Relaxed surfaces of CsMn4AsS3 (Cmcm)

Miller indices refer to the conventional cell with roughly a = 5.9 Å, b = 26.1 Å, c = 5.9 Å. A slab's termination, or an adsorbate's site, needn't be the most stable one. Unless it was free, the lattice is the bulk crystal's, which may come from another functional.

A (010) slab (2 As, 2 Cs, 8 Mn and 6 S atoms), relaxed in r2SCAN:
18
Lattice="5.872 0 0 0 5.8719 0 0 0 26.2594" pbc="T T F"
S 1.468 0 8.182
S 4.404 2.936 8.182
Mn 0.015 1.483 9.402
Mn 2.921 1.483 9.402
Mn 0.015 4.389 9.402
Mn 2.921 4.389 9.402
S 4.404 0 10.678
As 1.468 2.936 10.88
Cs 1.468 0 13.131
Cs 4.404 2.936 13.129
As 4.404 0 15.38
S 1.468 2.936 15.582
Mn 2.951 1.453 16.858
Mn 5.857 1.453 16.857
Mn 2.951 4.419 16.857
Mn 5.857 4.419 16.858
S 1.468 0 18.077
S 4.404 2.936 18.077
